Relaxed surfaces of Hf5ZrN5 (C2/m)

Miller indices refer to the conventional cell with roughly a = 10.1 Å, b = 4.6 Å, c = 6.4 Å, beta = 108.6°. A slab's termination, or an adsorbate's site, needn't be the most stable one. Unless it was free, the lattice is the bulk crystal's, which may come from another functional.

A (010) slab (20 Hf, 20 N and 4 Zr atoms), relaxed in RPBE:
44
Lattice="6.4434 0 0 -3.1882 9.6689 0 0 0 21.9351" pbc="T T F"
N 3.222 0 7.408
N 0.017 3.183 7.413
N 3.238 6.486 7.413
N 3.225 3.186 7.453
N 0.031 6.483 7.453
Hf 1.655 1.674 7.62
Hf 4.791 1.652 7.601
Zr -1.594 4.834 7.63
Hf 1.628 4.834 7.55
Hf -1.535 8.017 7.601
Hf 1.6 7.995 7.62
Hf 0 0 9.781
Zr 3.222 0 9.844
N 1.61 1.63 9.793
N 4.837 1.689 9.77
Hf 3.218 3.239 9.848
N -1.594 4.834 9.801
Hf 0.037 6.43 9.848
N -1.581 7.98 9.77
N 1.645 8.038 9.793
Hf 0.021 3.23 9.856
Hf 3.234 6.438 9.856
N 3.222 0 12.135
Hf 1.606 1.604 12.08
Hf 4.852 1.596 12.087
N 0.017 3.204 12.142
Zr -1.594 4.834 12.091
N 3.238 6.465 12.142
Hf -1.597 8.073 12.087
Hf 1.649 8.065 12.08
N 3.234 3.145 12.165
Hf 1.628 4.834 12.154
N 0.021 6.524 12.165
Zr 3.222 0 14.305
Hf -0.027 3.16 14.315
Hf 3.28 3.183 14.334
Hf -0.025 6.486 14.334
Hf 3.282 6.509 14.315
Hf 0 0 14.385
N 4.846 1.649 14.482
N 1.611 1.651 14.522
N -1.594 4.834 14.527
N -1.591 8.02 14.482
N 1.644 8.018 14.522

A (010) slab with H added as an adsorbate (1 H, 20 Hf, 20 N and 4 Zr atoms), relaxed in RPBE with the first 22 atoms held:
45
Lattice="6.4434 0 0 -3.1882 9.6689 0 0 0 21.9351" pbc="T T F"
N 3.222 0 6.158
N 0.017 3.183 6.163
N 3.225 3.186 6.203
N 0.031 6.483 6.203
N 3.238 6.486 6.163
Hf 1.628 4.834 6.3
Hf 1.655 1.674 6.37
Hf 4.791 1.652 6.351
Zr -1.594 4.834 6.38
Hf -1.535 8.017 6.351
Hf 1.6 7.995 6.37
Hf 0 0 8.531
N 1.61 1.63 8.543
N 4.837 1.689 8.52
N -1.581 7.98 8.52
N 1.645 8.038 8.543
Zr 3.222 0 8.594
Hf 0.021 3.23 8.606
Hf 3.218 3.239 8.598
N -1.594 4.834 8.551
Hf 0.037 6.43 8.598
Hf 3.234 6.438 8.606
Hf 1.597 1.609 10.838
Hf 4.869 1.595 10.837
Zr -1.585 4.837 10.828
Hf -1.592 8.085 10.833
Hf 1.63 8.057 10.826
N 3.226 0.006 10.888
N 0.017 3.2 10.912
N 3.241 3.159 10.913
Hf 1.6 4.836 10.899
N 0.017 6.531 10.927
N 3.24 6.456 10.884
Hf 3.29 3.16 13.049
Hf 3.285 6.563 13.024
Hf 0.01 0.053 13.127
Hf -0.013 3.252 13.122
Hf -0.024 6.419 13.132
Zr 0.037 9.655 13.057
N 4.859 1.665 13.227
N 4.72 4.845 13.206
N -1.583 8.022 13.224
N 1.617 1.671 13.297
N 1.642 8.012 13.278
H 0.573 4.842 14.392

A (010) slab with H added as an adsorbate (1 H, 20 Hf, 20 N and 4 Zr atoms), relaxed in RPBE with the first 22 atoms held:
45
Lattice="6.4434 0 0 -3.1882 9.6689 0 0 0 21.9351" pbc="T T F"
N 3.222 0 6.158
N 0.017 3.183 6.163
N 3.225 3.186 6.203
N 0.031 6.483 6.203
N 3.238 6.486 6.163
Hf 1.628 4.834 6.3
Hf 1.655 1.674 6.37
Hf 4.791 1.652 6.351
Zr -1.594 4.834 6.38
Hf -1.535 8.017 6.351
Hf 1.6 7.995 6.37
Hf 0 0 8.531
N 1.61 1.63 8.543
N 4.837 1.689 8.52
N -1.581 7.98 8.52
N 1.645 8.038 8.543
Zr 3.222 0 8.594
Hf 0.021 3.23 8.606
Hf 3.218 3.239 8.598
N -1.594 4.834 8.551
Hf 0.037 6.43 8.598
Hf 3.234 6.438 8.606
Hf 1.624 1.623 10.823
Hf 4.837 1.613 10.829
Zr -1.594 4.834 10.84
Hf 1.632 8.046 10.823
Hf -1.581 8.055 10.829
N 3.222 0 10.897
N 0.017 3.197 10.894
N 3.237 3.152 10.9
Hf 1.628 4.834 10.908
N 0.018 6.517 10.9
N 3.238 6.471 10.894
Zr 3.222 0 13.067
Hf -0.027 3.155 13.059
Hf 3.283 3.185 13.071
Hf -0.028 6.484 13.071
Hf 3.282 6.514 13.059
N 1.621 1.668 13.238
N 4.84 1.655 13.184
N -1.585 8.014 13.184
N 1.635 8.001 13.238
Hf 0 0.001 13.302
N -1.594 4.834 13.288
H 0 0 15.203

A (010) slab with Cl added as an adsorbate (1 Cl, 20 Hf, 20 N and 4 Zr atoms), relaxed in RPBE with the first 22 atoms held:
45
Lattice="6.4434 0 0 -3.1882 9.6689 0 0 0 21.9351" pbc="T T F"
N 3.222 0 6.158
N 0.017 3.183 6.163
N 3.225 3.186 6.203
N 0.031 6.483 6.203
N 3.238 6.486 6.163
Hf 1.628 4.834 6.3
Hf 1.655 1.674 6.37
Hf 4.791 1.652 6.351
Zr -1.594 4.834 6.38
Hf -1.535 8.017 6.351
Hf 1.6 7.995 6.37
Hf 0 0 8.531
N 1.61 1.63 8.543
N 4.837 1.689 8.52
N -1.581 7.98 8.52
N 1.645 8.038 8.543
Zr 3.222 0 8.594
Hf 0.021 3.23 8.606
Hf 3.218 3.239 8.598
N -1.594 4.834 8.551
Hf 0.037 6.43 8.598
Hf 3.234 6.438 8.606
Hf 1.61 1.608 10.828
Hf 4.86 1.588 10.827
Zr -1.594 4.835 10.834
Hf -1.605 8.081 10.829
Hf 1.645 8.06 10.828
N 3.222 0 10.88
N 3.242 3.149 10.921
N 0.012 3.206 10.898
Hf 1.628 4.835 10.914
N 0.013 6.52 10.922
N 3.243 6.464 10.9
Zr 3.221 0.001 13.045
Hf 0 0 13.115
Hf -0.02 3.16 13.064
Hf 3.277 3.189 13.085
Hf -0.021 6.481 13.089
Hf 3.274 6.507 13.069
N 4.846 1.659 13.203
N -1.592 8.009 13.205
N 1.614 1.652 13.286
N -1.593 4.834 13.264
N 1.641 8.021 13.281
Cl 1.637 4.871 14.991

A (010) slab with Cl added as an adsorbate (1 Cl, 20 Hf, 20 N and 4 Zr atoms), relaxed in RPBE with the first 22 atoms held:
45
Lattice="6.4434 0 0 -3.1882 9.6689 0 0 0 21.9351" pbc="T T F"
N 3.222 0 6.158
N 0.017 3.183 6.163
N 3.225 3.186 6.203
N 0.031 6.483 6.203
N 3.238 6.486 6.163
Hf 1.628 4.834 6.3
Hf 1.655 1.674 6.37
Hf 4.791 1.652 6.351
Zr -1.594 4.834 6.38
Hf -1.535 8.017 6.351
Hf 1.6 7.995 6.37
Hf 0 0 8.531
N 1.61 1.63 8.543
N 4.837 1.689 8.52
N -1.581 7.98 8.52
N 1.645 8.038 8.543
Zr 3.222 0 8.594
Hf 0.021 3.23 8.606
Hf 3.218 3.239 8.598
N -1.594 4.834 8.551
Hf 0.037 6.43 8.598
Hf 3.234 6.438 8.606
Hf 1.599 1.607 10.834
Hf 4.869 1.591 10.832
Zr -1.586 4.836 10.829
Hf -1.593 8.082 10.828
Hf 1.635 8.059 10.826
N 3.226 0.006 10.881
N 0.014 3.203 10.91
N 3.242 3.157 10.914
Hf 1.603 4.836 10.926
N 0.016 6.525 10.927
N 3.242 6.457 10.887
Hf 3.289 3.162 13.049
Hf 3.285 6.548 13.028
Zr 0.041 9.663 13.05
Hf 0.011 0.028 13.11
Hf -0.022 3.195 13.116
Hf -0.029 6.465 13.131
N 4.857 1.66 13.215
N 4.769 4.842 13.211
N -1.581 8.018 13.21
N 1.621 1.663 13.291
N 1.645 8.014 13.28
Cl 0.839 4.847 15.168

A (010) slab (20 Hf, 20 N and 4 Zr atoms), relaxed in r2SCAN:
44
Lattice="6.3766 0 0 -3.1528 9.5718 0 0 0 21.8659" pbc="T T F"
N 1.594 1.634 7.422
N -1.576 4.786 7.423
N 1.63 7.938 7.422
Hf 0 0 7.537
N 4.798 1.636 7.466
N -1.574 7.936 7.466
Zr 3.188 0 7.616
Hf -0.022 3.134 7.614
Hf 3.242 3.158 7.597
Hf -0.018 6.414 7.597
Hf 3.246 6.438 7.614
N 3.204 3.103 9.74
N 0.019 6.469 9.74
N 3.188 0 9.762
Hf 1.582 1.579 9.836
Hf 4.811 1.569 9.832
N 0.015 3.167 9.763
Zr -1.576 4.786 9.823
Hf 1.612 4.786 9.761
N 3.209 6.405 9.763
Hf -1.587 8.003 9.832
Hf 1.642 7.993 9.836
Zr 3.188 0 12.043
Hf 0.03 3.207 12.03
Hf 3.178 3.217 12.034
Hf 0.046 6.354 12.034
Hf 3.194 6.365 12.03
Hf 0 0 12.105
N 1.597 1.619 12.103
N 4.784 1.683 12.126
N -1.576 4.786 12.104
N -1.56 7.889 12.126
N 1.627 7.953 12.103
Hf 4.747 1.628 14.268
Hf 1.634 1.652 14.252
Zr -1.576 4.786 14.25
Hf 1.612 4.786 14.329
Hf -1.523 7.944 14.268
Hf 1.59 7.92 14.252
N 3.188 0 14.443
N 3.191 3.15 14.399
N 0.018 3.152 14.444
N 0.033 6.422 14.399
N 3.206 6.42 14.444

A (010) slab with H added as an adsorbate (1 H, 20 Hf, 20 N and 4 Zr atoms), relaxed in r2SCAN with the first 22 atoms held:
45
Lattice="6.3766 0 0 -3.1528 9.5718 0 0 0 21.8659" pbc="T T F"
N 1.594 1.634 6.172
N 4.798 1.636 6.216
N -1.576 4.786 6.173
N -1.574 7.936 6.216
N 1.63 7.938 6.172
Hf 0 0 6.287
Hf 3.242 3.158 6.347
Hf -0.018 6.414 6.347
Zr 3.188 0 6.366
Hf -0.022 3.134 6.364
Hf 3.246 6.438 6.364
N 3.188 0 8.512
N 3.204 3.103 8.49
N 0.015 3.167 8.513
Hf 1.612 4.786 8.511
N 3.209 6.405 8.513
N 0.019 6.469 8.49
Hf 1.582 1.579 8.586
Hf 4.811 1.569 8.582
Zr -1.576 4.786 8.573
Hf -1.587 8.003 8.582
Hf 1.642 7.993 8.586
Zr 3.198 0.001 10.776
N 1.6 1.608 10.845
Hf 0.011 3.198 10.776
Hf 3.181 3.23 10.78
Hf 0.063 6.352 10.784
Hf 3.186 6.371 10.788
Hf 6.349 0.001 10.852
N 4.78 1.69 10.886
N -1.572 4.791 10.853
N -1.553 7.904 10.874
N 1.627 7.949 10.87
Hf 1.638 1.709 12.959
Zr 4.804 4.773 13
Hf -1.511 7.917 12.982
N 3.066 0.01 13.127
Hf 4.746 1.567 13.061
N 3.198 3.151 13.14
Hf 1.622 4.836 13.066
N 0.044 6.437 13.142
Hf 1.602 8.004 13.053
N 0.014 3.142 13.207
N 3.213 6.442 13.222
H 5.351 0.006 14.315

A (010) slab with H added as an adsorbate (1 H, 20 Hf, 20 N and 4 Zr atoms), relaxed in r2SCAN with the first 22 atoms held:
45
Lattice="6.3766 0 0 -3.1528 9.5718 0 0 0 21.8659" pbc="T T F"
N 1.594 1.634 6.172
N 4.798 1.636 6.216
N -1.576 4.786 6.173
N -1.574 7.936 6.216
N 1.63 7.938 6.172
Hf 0 0 6.287
Hf 3.242 3.158 6.347
Hf -0.018 6.414 6.347
Zr 3.188 0 6.366
Hf -0.022 3.134 6.364
Hf 3.246 6.438 6.364
N 3.188 0 8.512
N 3.204 3.103 8.49
N 0.015 3.167 8.513
Hf 1.612 4.786 8.511
N 3.209 6.405 8.513
N 0.019 6.469 8.49
Hf 1.582 1.579 8.586
Hf 4.811 1.569 8.582
Zr -1.576 4.786 8.573
Hf -1.587 8.003 8.582
Hf 1.642 7.993 8.586
Zr 3.188 0 10.79
Hf 0.008 3.182 10.771
Hf 3.198 3.195 10.774
Hf 0.026 6.376 10.774
Hf 3.215 6.389 10.772
Hf 0 0 10.861
N 1.596 1.625 10.856
N 4.782 1.672 10.86
N -1.576 4.786 10.864
N -1.558 7.9 10.86
N 1.627 7.946 10.856
Hf 4.742 1.628 13.006
Hf 1.635 1.656 12.997
Zr -1.576 4.785 13.009
Hf -1.518 7.943 13.006
Hf 1.589 7.915 12.997
N 3.195 3.145 13.099
N 0.029 6.425 13.099
N 3.188 0 13.205
N 0.01 3.136 13.158
Hf 1.612 4.785 13.229
N 3.214 6.435 13.158
H 1.612 4.785 15.11

A (010) slab with Cl added as an adsorbate (1 Cl, 20 Hf, 20 N and 4 Zr atoms), relaxed in r2SCAN with the first 22 atoms held:
45
Lattice="6.3766 0 0 -3.1528 9.5718 0 0 0 21.8659" pbc="T T F"
N 1.594 1.634 6.172
N 4.798 1.636 6.216
N -1.576 4.786 6.173
N -1.574 7.936 6.216
N 1.63 7.938 6.172
Hf 0 0 6.287
Hf 3.242 3.158 6.347
Hf -0.018 6.414 6.347
Zr 3.188 0 6.366
Hf -0.022 3.134 6.364
Hf 3.246 6.438 6.364
N 3.188 0 8.512
N 3.204 3.103 8.49
N 0.015 3.167 8.513
Hf 1.612 4.786 8.511
N 3.209 6.405 8.513
N 0.019 6.469 8.49
Hf 1.582 1.579 8.586
Hf 4.811 1.569 8.582
Zr -1.576 4.786 8.573
Hf -1.587 8.003 8.582
Hf 1.642 7.993 8.586
Zr 3.188 0 10.786
Hf 0.025 3.201 10.778
Hf 3.169 3.227 10.777
N -1.576 4.786 10.847
Hf 0.055 6.345 10.778
Hf 3.199 6.372 10.778
Hf 6.376 0 10.863
N 1.602 1.616 10.856
N 4.775 1.681 10.879
N -1.552 7.892 10.879
N 1.622 7.955 10.857
Hf 4.748 1.623 13.018
Hf 1.626 1.651 12.999
Zr -1.576 4.786 12.988
Hf -1.525 7.948 13.019
Hf 1.599 7.923 13.002
N 3.189 3.141 13.12
Hf 1.612 4.787 13.063
N 0.035 6.431 13.121
N 3.187 0.001 13.192
N 0.014 3.15 13.215
N 3.21 6.42 13.213
Cl 3.208 9.56 14.829
